Relaxed structures from a DFT study of these cases:
- an O vacancy with added H near the interface of amorphous HfO2 on amorphous In3GaZn2O8
- an O vacancy near the interface of amorphous HfO2 on amorphous In3GaZn2O8

They can include metastable forms and reference structures, such as a clean host or a free molecule. Learned potentials proposed many of the starting structures, and made any amorphous part.

A periodic cell (Ga10HHf40In30O159Zn20, charge +3), relaxed in r2SCAN:
260
Lattice="11 0 0 0 11 0 0 0 26.6804" pbc="T T T"
O 4.377 5.732 0.344
In 1.729 9.236 0.27
O 5.078 10.978 0.519
Ga 0.838 4.058 0.736
O 3.479 8.25 0.748
In 9.627 1.803 0.927
O 10.508 5.365 0.892
Zn 5.059 1.841 1.088
O 0.418 7.755 1.133
O 7.003 5.275 1.422
Zn 6.911 7.369 1.435
O 7.419 9.641 1.496
O 8.861 7.322 1.616
In 9.634 9.368 1.782
O 0.599 2.591 1.913
O 0.721 10.18 1.922
In 1.889 0.926 2.004
O 1.956 5.04 1.96
In 4.86 9.495 1.979
In 3.657 6.499 2.112
Zn 7.22 0.381 2.322
In 8.887 5.219 2.307
O 9.254 0.38 2.445
Zn 5.9 4.102 2.441
Ga 0.745 6.427 2.41
O 3.58 2.127 2.458
O 6.427 2.252 2.472
O 9.165 3.165 2.741
O 5.386 7.595 2.772
O 3.133 10.389 2.986
Zn 3.019 3.788 3.271
O 2.115 7.292 3.355
O 4.593 5.013 3.489
O 10.517 5.85 3.645
O 5.766 10.68 3.585
In 1.559 9.213 3.74
Zn 4.233 0.844 3.882
Zn 7.749 2.438 3.893
O 10.296 9.069 3.903
In 0.011 3.362 3.954
O 7.906 5.589 4.222
O 0.736 1.245 4.266
In 9.967 0.125 4.458
In 5.771 6.573 4.647
In 9.238 7.342 4.582
O 8.006 0.66 4.835
O 1.849 3.961 4.771
O 7.298 8.064 4.876
In 6.638 9.898 5.332
O 3.543 1.293 5.586
O 7.007 3.076 5.595
O 9.782 3.605 5.624
Ga 8.067 4.608 5.818
O 3.862 6.977 5.773
O 1.88 9.38 5.847
In 2.615 5.311 6.14
In 1.567 0.975 6.227
O 6.326 5.482 6.326
O 10.601 0.033 6.502
O 10.019 7.731 6.469
O 4.825 9.702 6.544
Ga 3.377 8.522 6.645
In 7.652 1.405 6.783
Zn 5.43 3.572 6.787
Zn 0.197 9.167 6.894
Ga 4.332 0.439 7.027
O 7.566 10.339 7.166
O 1.034 5.556 7.449
O 5.67 1.56 7.504
In 10.706 3.931 7.536
O 3.741 4.201 7.455
O 8.823 5.14 7.517
O 0.814 2.167 7.888
Ga 9.258 6.924 7.882
O 2.797 0.284 8.016
O 8.959 2.243 8.095
Zn 6.319 6.074 8.113
O 2.941 8.147 8.446
O 7.635 7.454 8.52
In 10.249 0.606 8.589
O 6.218 3.965 8.626
O 0.334 9.752 8.8
Zn 1.453 6.736 8.963
In 7.164 9.424 8.983
Zn 2.191 1.997 9.249
In 8.133 3.829 9.32
O 10.451 7.049 9.313
Zn 5.813 1.851 9.5
In 4.212 4.47 9.514
In 2.301 9.895 9.612
O 10.16 4.324 9.738
O 5.446 6.18 9.835
O 8.989 10.081 9.803
O 4.017 2.423 9.866
O 6.322 0.052 10.042
O 2.738 5.916 10.236
Ga 10.397 8.844 10.316
In 4.084 7.576 10.541
O 10.08 1.349 10.558
O 1.967 0.628 10.717
O 7.328 2.491 10.703
Ga 9.797 5.971 10.809
O 1.226 8.256 10.829
O 6.149 8.631 10.757
O 1.715 3.207 10.995
In 8.191 0.625 11.202
O 8.066 5.143 11.152
O 3.726 9.514 11.154
O 9.091 7.673 11.336
In 10.712 3.146 11.431
In 6.977 6.878 11.438
Ga 5.428 10.261 11.587
Zn 0.472 0.476 11.893
In 3.449 1.932 11.88
In 2.083 4.975 12.026
O 4.016 4.08 12.096
O 10.848 5.279 12.187
O 10.612 9.789 12.194
O 5.339 1.06 12.337
Zn 7.205 3.509 12.316
O 4.994 6.863 12.518
O 7.543 10.318 12.703
In 1.178 8.449 12.9
O 10.718 1.837 13.064
In 8.969 8.818 13.149
O 7.882 1.9 13.28
Ga 4.824 5.195 13.266
O 2.467 1.01 13.503
O 2.103 6.537 13.465
H 8.792 1.9 13.63
O 5.118 9.946 13.614
O 7.449 7.466 13.682
O 6.403 4.403 13.755
Zn 5.647 8.139 13.914
O 1.235 3.976 13.972
O 10.523 7.612 13.984
Hf 6.388 0.543 14.168
Hf 0.134 5.693 14.307
Zn 3.339 10.467 14.289
Hf 1.097 2.076 14.605
O 2.283 8.794 14.665
O 4.162 5.278 15.01
O 5.094 1.982 15.05
O 9.4 5.194 15.175
Zn 7.893 6.537 15.302
O 0.652 10.872 15.33
O 8.081 0.135 15.359
Hf 3.049 6.991 15.385
Zn 9.899 0.331 15.537
O 10.354 2.272 15.677
Hf 5.694 3.89 15.717
O 4.839 7.973 15.661
O 1.286 6.052 15.976
O 2.389 2.367 16.194
O 5.856 10.86 16.201
O 7.393 2.696 16.269
O 3.167 10.701 16.287
O 6.753 5.431 16.423
Hf 9.184 3.667 16.518
Hf 1.485 9.718 16.722
Hf 4.304 1.251 16.84
O 7.646 7.927 16.88
Hf 5.793 8.948 17.154
Hf 7.657 0.834 17.274
O 4.626 3.416 17.336
O 2.549 7.855 17.323
O 10.777 8.189 17.356
O 0.091 4.152 17.543
O 9.497 10.693 17.56
Hf 1.962 3.305 17.878
Hf 0.851 6.543 17.929
O 8.668 4.743 18.123
O 9.146 2.087 18.21
O 5.896 1.276 18.332
Hf 7.039 6.026 18.349
Hf 9.021 8.762 18.266
O 5.361 7.415 18.435
O 4.513 9.884 18.524
O 7.231 10.016 18.472
O 1.274 10.678 18.463
O 3.309 1.888 18.672
O 2.228 5.127 18.785
O 0.811 2.144 19.071
Hf 10.438 0.563 19.229
Hf 10.055 3.695 19.436
O 5.986 4.799 19.352
O 8.354 7.204 19.445
Hf 5.194 3.007 19.466
O 10.704 5.862 19.547
Hf 3.699 8.149 19.468
O 1.531 7.657 19.709
O 10.03 9.472 19.907
Hf 5.888 10.722 20.032
Hf 2.475 0.673 20.106
O 6.786 2.409 20.5
O 4.483 1.022 20.726
O 9.79 1.948 20.678
O 8.674 4.512 20.673
Hf 1.549 5.711 20.748
O 3.642 6.559 20.72
O 2.689 9.7 20.73
O 5.066 9.036 20.92
O 0.592 0.175 20.989
O 0.468 3.963 21.049
O 4.259 3.689 21.162
Hf 9.29 6.342 21.152
Hf 0.68 9.065 21.195
O 7.34 10.63 21.347
O 2.261 1.91 21.723
O 0.122 6.963 21.876
Hf 7.496 3.449 21.977
Hf 0.264 2.105 22.112
O 8.018 7.599 22.077
Hf 4.425 5.476 22.286
O 6.431 5.173 22.392
O 2.266 5.603 22.608
Hf 3.888 9.123 22.631
Hf 4.134 2.133 22.667
Hf 8.191 9.512 22.663
O 1.946 8.557 22.82
O 10.213 9.382 22.761
O 4.197 0.017 23.119
O 8.892 5.356 23.056
O 6.193 2.332 23.231
O 8.927 2.587 23.243
O 4.797 7.365 23.294
O 0.589 0.647 23.717
O 4.049 4.021 23.659
O 0.447 3.228 23.817
Hf 7.282 6.567 23.815
Hf 1.362 6.868 23.878
O 8.622 10.899 24.232
O 7.281 8.623 24.27
Hf 9.736 4.188 24.537
O 3.201 1.8 24.556
Hf 7.53 1.675 24.661
Hf 10.501 10.222 24.69
O 6.135 0.166 24.919
O 10.94 5.888 24.91
O 3.732 9.183 24.87
O 5.765 5.779 24.992
O 2.807 6.299 25.096
O 0.584 8.481 25.247
Hf 4.13 0.103 25.275
Hf 1.181 1.864 25.271
O 8.04 3.491 25.451
O 8.421 6.23 25.491
Hf 3.86 4.304 25.628
Hf 4.507 7.369 25.609
Hf 7.281 9.881 26.096
O 10.855 0.523 26.196
O 10.601 3.092 26.192
O 9.286 9.124 26.223
O 2.173 3.477 26.285
Zn 6.76 4.651 26.299
O 5.285 3.127 26.371
Hf 10.038 7.087 26.363
O 2.396 0.297 26.53
O 7.941 0.94 26.613
O 6.053 8.272 26.575

A periodic cell (Ga10HHf40In30O159Zn20, charge +3), relaxed in r2SCAN:
260
Lattice="11 0 0 0 11 0 0 0 26.6804" pbc="T T T"
O 4.393 5.743 0.344
In 1.738 9.246 0.276
O 5.095 10.989 0.516
Ga 0.848 4.067 0.742
O 3.491 8.264 0.744
In 9.645 1.813 0.94
O 10.522 5.379 0.904
Zn 5.074 1.847 1.098
O 0.426 7.773 1.142
O 7.025 5.29 1.418
Zn 6.923 7.377 1.422
O 7.429 9.661 1.497
O 8.872 7.339 1.607
In 9.639 9.384 1.789
O 0.613 2.596 1.919
O 0.727 10.199 1.924
In 1.908 0.939 1.999
O 1.967 5.055 1.952
In 4.87 9.515 1.98
In 3.663 6.514 2.106
Zn 7.234 0.397 2.332
In 8.904 5.244 2.318
Zn 5.908 4.116 2.42
Ga 0.753 6.437 2.413
O 9.266 0.395 2.459
O 3.6 2.129 2.47
O 6.46 2.274 2.457
O 9.187 3.189 2.753
O 5.398 7.613 2.751
O 3.141 10.4 2.989
Zn 3.034 3.799 3.255
O 2.126 7.304 3.352
O 4.606 5.027 3.467
O 5.772 10.706 3.579
O 10.528 5.888 3.661
In 1.556 9.224 3.727
Zn 4.225 0.846 3.919
Zn 7.761 2.469 3.891
O 10.297 9.087 3.908
In 0.012 3.373 3.977
O 7.925 5.624 4.219
O 0.733 1.268 4.297
In 9.976 0.134 4.483
In 5.778 6.602 4.614
In 9.244 7.371 4.603
O 1.854 3.979 4.742
O 8.017 0.692 4.838
O 7.301 8.1 4.868
In 6.629 9.927 5.331
O 3.579 1.287 5.633
O 7.021 3.127 5.587
O 9.789 3.65 5.652
O 3.865 6.994 5.719
Ga 8.088 4.655 5.823
O 1.854 9.377 5.82
In 2.579 5.358 6.095
In 1.593 1.006 6.244
O 6.348 5.551 6.297
O 10.625 0.025 6.529
O 9.933 7.807 6.522
O 4.818 9.716 6.528
Ga 3.368 8.535 6.591
Zn 5.445 3.623 6.744
In 7.64 1.448 6.771
Zn 0.228 9.16 6.937
Ga 4.352 0.437 7.117
O 7.541 10.39 7.17
O 3.745 4.234 7.351
O 0.995 5.565 7.413
O 5.667 1.654 7.503
O 8.797 5.183 7.546
In 10.68 3.944 7.599
O 0.825 2.188 7.911
Ga 9.158 6.969 7.912
O 2.747 0.259 7.994
O 8.964 2.277 8.078
Zn 6.227 6.197 8.054
O 2.833 8.109 8.333
In 10.244 0.63 8.557
O 6.198 4.186 8.617
O 7.556 7.534 8.656
Zn 1.399 6.717 8.938
O 0.31 9.733 8.895
In 7.006 9.564 8.999
Zn 2.136 1.971 9.337
In 8.073 3.787 9.318
O 10.401 7.077 9.313
In 4.22 4.492 9.385
Zn 5.699 1.678 9.516
In 2.416 9.803 9.562
O 5.379 10.755 9.589
O 5.242 6.465 9.729
O 10.1 4.271 9.816
O 8.848 10.256 9.789
O 3.976 2.491 9.872
O 2.611 5.616 10.158
Ga 10.184 8.867 10.198
O 10.319 1.32 10.523
O 7.211 2.308 10.571
O 2.243 0.506 10.726
Ga 9.75 5.916 10.797
In 3.678 7.352 10.78
O 1.545 7.971 10.768
O 7.918 5.189 11.047
In 6.863 6.978 11.107
O 6.589 8.998 11.116
O 1.602 2.983 11.178
O 9.012 7.63 11.262
In 8.466 0.823 11.379
O 3.669 9.316 11.358
Ga 5.255 10.242 11.458
Zn 0.648 0.297 11.677
In 10.601 3.072 11.695
In 3.545 1.93 11.903
O 10.689 9.592 11.916
In 2.015 4.818 12.036
O 3.976 4.045 12.168
O 10.822 5.321 12.198
O 5.466 0.95 12.279
Zn 7.342 3.644 12.257
O 5.051 6.793 12.467
O 8.852 2.619 12.725
In 1.216 8.329 12.791
In 8.967 8.753 13.041
O 8.012 10.663 13.018
O 10.957 1.184 13.177
Ga 4.849 5.151 13.288
O 2.153 6.457 13.451
O 2.703 1.058 13.612
O 5.16 9.896 13.67
O 6.369 4.245 13.763
O 7.484 7.54 13.784
O 1.085 3.853 13.904
O 10.554 7.605 13.919
Zn 5.663 8.068 13.875
Hf 6.327 0.42 14.237
H 9.619 2.723 14.307
Hf 0.12 5.683 14.308
Zn 3.363 10.368 14.329
Zn 9.743 0.492 14.574
Hf 1.21 1.937 14.621
O 2.186 8.801 14.635
O 4.196 5.303 15.036
O 5.146 1.928 15.084
O 10.071 2.532 15.18
O 9.416 5.311 15.252
O 8.072 0.321 15.409
Zn 7.924 6.625 15.371
Hf 3.034 7.008 15.385
O 0.442 0.094 15.558
O 4.819 7.973 15.641
Hf 5.696 3.868 15.744
O 1.288 6.03 15.973
O 2.392 2.344 16.221
O 5.826 10.778 16.199
O 3.089 10.697 16.295
O 7.365 2.736 16.361
O 6.844 5.37 16.436
Hf 9.079 3.79 16.584
Hf 1.344 9.789 16.721
Hf 4.303 1.196 16.872
O 7.621 7.902 16.949
Hf 5.771 8.924 17.171
Hf 7.738 0.848 17.311
O 4.592 3.386 17.342
O 2.522 7.865 17.314
O 10.754 8.216 17.357
O 0.07 4.028 17.482
O 9.448 10.678 17.705
Hf 1.973 3.297 17.896
Hf 0.874 6.599 17.92
O 9.222 2.128 18.133
O 8.692 4.809 18.207
O 5.908 1.252 18.331
Hf 8.999 8.773 18.326
Hf 7.014 6.05 18.371
O 5.317 7.388 18.439
O 4.49 9.889 18.52
O 7.191 9.98 18.485
O 1.266 10.663 18.508
O 3.314 1.856 18.68
O 2.205 5.127 18.771
O 0.846 2.14 19.116
Hf 10.456 0.554 19.254
O 5.985 4.779 19.339
Hf 10.097 3.694 19.446
Hf 5.201 2.982 19.467
O 10.727 5.863 19.529
O 8.318 7.198 19.494
Hf 3.676 8.164 19.476
O 1.539 7.671 19.712
O 10.036 9.424 19.967
Hf 5.892 10.711 20.035
Hf 2.479 0.679 20.138
O 6.809 2.408 20.489
O 4.495 1.029 20.734
O 9.79 1.953 20.666
O 8.717 4.497 20.699
Hf 1.559 5.717 20.747
O 3.638 6.553 20.713
O 2.692 9.706 20.757
O 5.065 9.031 20.917
O 0.588 0.175 21.023
O 0.485 3.965 21.056
O 4.272 3.685 21.162
Hf 9.3 6.341 21.158
Hf 0.685 9.064 21.227
O 7.353 10.624 21.343
O 2.265 1.913 21.748
O 0.136 6.96 21.875
Hf 7.506 3.45 21.973
Hf 0.259 2.107 22.127
O 8.041 7.603 22.094
Hf 4.436 5.479 22.282
O 6.445 5.181 22.383
O 2.277 5.602 22.61
Hf 3.898 9.127 22.641
Hf 4.146 2.14 22.675
Hf 8.209 9.517 22.669
O 1.963 8.55 22.84
O 10.231 9.376 22.791
O 4.208 0.024 23.124
O 8.903 5.367 23.066
O 6.209 2.335 23.228
O 8.952 2.59 23.233
O 4.807 7.365 23.291
O 0.596 0.657 23.729
O 4.068 4.029 23.661
O 0.463 3.238 23.823
Hf 7.294 6.576 23.819
Hf 1.375 6.862 23.886
O 8.637 10.909 24.231
O 7.287 8.637 24.27
Hf 9.751 4.196 24.539
O 3.217 1.811 24.565
Hf 7.549 1.682 24.66
Hf 10.512 10.229 24.708
O 6.149 0.181 24.92
O 10.951 5.891 24.922
O 3.751 9.19 24.87
O 5.777 5.785 24.991
O 2.822 6.301 25.101
Hf 4.145 0.111 25.278
Hf 1.194 1.874 25.279
O 0.595 8.485 25.256
O 8.049 3.504 25.436
O 8.431 6.25 25.496
Hf 3.873 4.312 25.632
Hf 4.522 7.377 25.61
Hf 7.291 9.896 26.099
O 10.873 0.535 26.21
O 10.609 3.104 26.198
O 9.296 9.14 26.226
O 2.185 3.486 26.291
Zn 6.777 4.66 26.299
O 5.297 3.142 26.386
Hf 10.049 7.1 26.37
O 2.412 0.303 26.533
O 7.963 0.954 26.61
O 6.066 8.284 26.57

A periodic cell (Ga10HHf40In30O159Zn20, charge +3), relaxed in r2SCAN:
260
Lattice="11 0 0 0 11 0 0 0 26.6804" pbc="T T T"
O 4.396 5.741 0.343
In 1.738 9.25 0.283
O 5.091 10.986 0.52
Ga 0.852 4.067 0.735
O 3.494 8.265 0.741
In 9.645 1.817 0.934
O 10.517 5.375 0.895
Zn 5.057 1.849 1.095
O 0.427 7.768 1.138
O 7.015 5.291 1.417
Zn 6.921 7.383 1.434
O 7.427 9.656 1.498
O 8.872 7.338 1.621
In 9.641 9.385 1.785
O 0.604 2.603 1.915
O 0.726 10.195 1.931
In 1.893 0.941 2.017
O 1.964 5.051 1.955
In 4.861 9.515 1.988
In 3.659 6.51 2.101
Zn 7.223 0.393 2.328
In 8.895 5.234 2.308
O 9.258 0.396 2.45
Zn 5.902 4.117 2.426
Ga 0.75 6.435 2.411
O 3.586 2.133 2.475
O 6.444 2.269 2.455
O 9.174 3.182 2.75
O 5.388 7.611 2.759
O 3.131 10.396 3
Zn 3.022 3.802 3.277
O 2.124 7.3 3.35
O 4.595 5.027 3.472
O 5.765 10.701 3.589
O 10.524 5.866 3.65
In 1.558 9.215 3.753
Zn 4.222 0.847 3.913
Zn 7.749 2.455 3.887
O 10.296 9.088 3.906
In 10.998 3.393 3.973
O 7.909 5.617 4.212
O 0.721 1.282 4.281
In 9.964 0.143 4.465
In 5.756 6.601 4.629
In 9.226 7.364 4.571
O 8.005 0.682 4.842
O 1.839 3.985 4.768
O 7.285 8.094 4.866
In 6.625 9.92 5.348
O 3.534 1.288 5.612
O 6.994 3.108 5.574
O 9.774 3.653 5.652
Ga 8.053 4.642 5.815
O 3.85 6.988 5.771
O 1.849 9.327 5.857
In 2.562 5.356 6.136
In 1.551 1.052 6.244
O 6.306 5.516 6.293
O 10.607 0.043 6.505
O 9.949 7.768 6.476
O 4.804 9.713 6.542
Zn 5.397 3.603 6.735
Ga 3.367 8.526 6.65
In 7.601 1.444 6.776
Zn 0.173 9.17 6.897
Ga 4.298 0.429 7.087
O 7.519 10.393 7.194
O 3.707 4.215 7.396
O 5.617 1.621 7.483
O 8.759 5.18 7.53
O 1.008 5.594 7.482
In 10.661 3.984 7.588
O 0.778 2.212 7.906
Ga 9.123 6.988 7.869
O 2.707 0.27 7.992
O 8.923 2.252 8.097
Zn 6.271 6.124 8.08
O 7.514 7.558 8.516
O 2.939 8.143 8.458
In 10.205 0.621 8.555
O 6.175 4.071 8.572
O 0.242 9.756 8.839
Zn 1.371 6.766 9.014
In 6.951 9.514 9.002
Zn 2.096 2.017 9.322
In 8.042 3.796 9.302
O 10.31 7.04 9.291
In 4.205 4.487 9.43
Zn 5.63 1.709 9.492
In 2.287 9.849 9.576
O 5.408 10.795 9.694
O 10.069 4.279 9.777
O 5.405 6.244 9.822
O 8.803 10.176 9.826
O 3.918 2.499 9.893
O 2.693 5.832 10.214
Ga 10.307 8.841 10.298
O 10.264 1.291 10.545
O 7.152 2.321 10.565
In 3.996 7.481 10.618
O 2.143 0.562 10.722
O 1.143 8.11 10.715
Ga 9.734 5.952 10.787
O 6.137 8.724 10.911
O 1.553 3.098 11.108
O 7.965 5.149 11.096
In 8.356 0.738 11.257
O 9.044 7.689 11.348
In 6.955 6.922 11.418
O 3.454 9.289 11.409
Ga 5.13 10.223 11.511
In 10.52 3.108 11.567
Zn 0.622 0.441 11.835
In 3.42 1.938 11.942
In 2.016 4.916 11.989
O 3.94 4.024 12.143
O 10.674 9.772 12.078
Zn 7.237 3.538 12.22
O 10.773 5.297 12.198
O 5.335 0.963 12.314
O 5.039 6.755 12.538
O 8.761 2.473 12.664
In 1.301 8.442 12.775
O 7.781 10.568 12.862
In 9.036 8.878 13.153
O 0.142 1.646 13.252
Ga 4.804 5.094 13.293
O 2.129 6.516 13.424
O 2.637 0.847 13.578
O 5.161 9.806 13.563
H 0.703 3.269 13.67
O 6.372 4.244 13.739
O 7.519 7.523 13.709
O 1.254 4.029 13.935
O 10.599 7.696 13.933
Zn 5.673 8.006 13.94
Hf 6.281 0.404 14.177
Zn 9.393 1.516 14.25
Hf 0.111 5.805 14.275
Zn 3.443 10.255 14.34
O 2.255 8.744 14.678
Hf 1.24 1.343 14.991
O 4.182 5.251 15.037
O 5.191 1.94 15.097
O 9.426 5.287 15.198
O 8.066 0.54 15.25
Zn 7.924 6.599 15.349
Hf 3.052 6.95 15.384
O 0.359 10.657 15.484
O 10.519 2.416 15.611
O 4.824 7.956 15.666
Hf 5.772 3.887 15.752
O 1.268 6.059 15.952
O 5.802 10.711 16.104
O 2.446 2.421 16.217
O 2.938 10.862 16.211
O 7.506 2.852 16.32
O 6.719 5.509 16.424
Hf 9.33 3.739 16.532
Hf 1.368 9.601 16.782
Hf 4.332 1.21 16.851
O 7.689 7.93 16.896
Hf 7.81 0.904 17.229
Hf 5.821 8.906 17.172
O 4.656 3.377 17.341
O 2.552 7.809 17.328
O 10.79 8.165 17.403
O 0.18 4.223 17.597
O 9.456 10.702 17.674
Hf 2.048 3.322 17.911
Hf 0.863 6.483 17.94
O 8.744 4.816 18.118
O 9.246 2.145 18.177
O 5.982 1.262 18.258
Hf 9.024 8.784 18.313
Hf 7.077 6.022 18.362
O 7.211 9.985 18.448
O 5.369 7.399 18.459
O 4.486 9.904 18.461
O 1.28 10.639 18.491
O 3.363 1.857 18.67
O 2.29 5.153 18.807
O 0.875 2.142 19.059
Hf 10.477 0.568 19.234
O 6.042 4.761 19.339
Hf 5.252 2.97 19.457
Hf 10.106 3.717 19.464
O 8.354 7.215 19.482
Hf 3.705 8.15 19.46
O 10.733 5.869 19.588
O 1.551 7.659 19.721
O 10.056 9.452 19.952
Hf 5.936 10.712 20.002
Hf 2.513 0.659 20.107
O 6.848 2.377 20.481
O 4.532 1.02 20.706
O 9.836 1.962 20.676
O 8.707 4.518 20.679
O 3.668 6.577 20.74
O 2.721 9.696 20.738
Hf 1.585 5.734 20.773
O 5.093 9.048 20.884
O 0.628 0.179 21.001
O 0.526 3.961 21.05
O 4.322 3.683 21.155
Hf 9.311 6.355 21.173
Hf 0.708 9.067 21.209
O 7.377 10.625 21.324
O 2.304 1.907 21.715
O 0.151 6.967 21.903
Hf 7.519 3.443 21.966
Hf 0.31 2.104 22.116
O 8.04 7.613 22.091
Hf 4.462 5.472 22.289
O 6.466 5.176 22.387
O 2.3 5.609 22.626
Hf 3.927 9.121 22.62
Hf 4.17 2.13 22.663
Hf 8.222 9.526 22.663
O 1.986 8.559 22.828
O 10.243 9.386 22.779
O 4.229 0.017 23.109
O 8.917 5.375 23.064
O 6.222 2.332 23.22
O 8.947 2.601 23.238
O 4.852 7.369 23.287
O 0.617 0.653 23.724
O 4.077 4.016 23.656
O 0.473 3.233 23.816
Hf 7.295 6.585 23.818
Hf 1.382 6.88 23.888
O 8.647 10.919 24.227
O 7.304 8.646 24.27
O 3.224 1.799 24.55
Hf 9.761 4.194 24.534
Hf 7.555 1.686 24.664
Hf 10.522 10.233 24.7
O 6.154 0.183 24.922
O 10.958 5.896 24.92
O 3.766 9.185 24.857
O 5.778 5.777 24.988
O 2.832 6.306 25.098
Hf 4.15 0.104 25.273
Hf 1.207 1.87 25.278
O 0.604 8.491 25.253
O 8.063 3.504 25.448
O 8.431 6.255 25.495
Hf 3.881 4.313 25.626
Hf 4.529 7.378 25.61
Hf 7.297 9.893 26.098
O 10.878 0.535 26.204
O 10.62 3.102 26.19
O 9.304 9.14 26.227
O 2.193 3.486 26.286
Zn 6.78 4.658 26.297
O 5.3 3.136 26.377
Hf 10.051 7.098 26.366
O 2.416 0.304 26.532
O 7.966 0.951 26.611
O 6.077 8.277 26.566
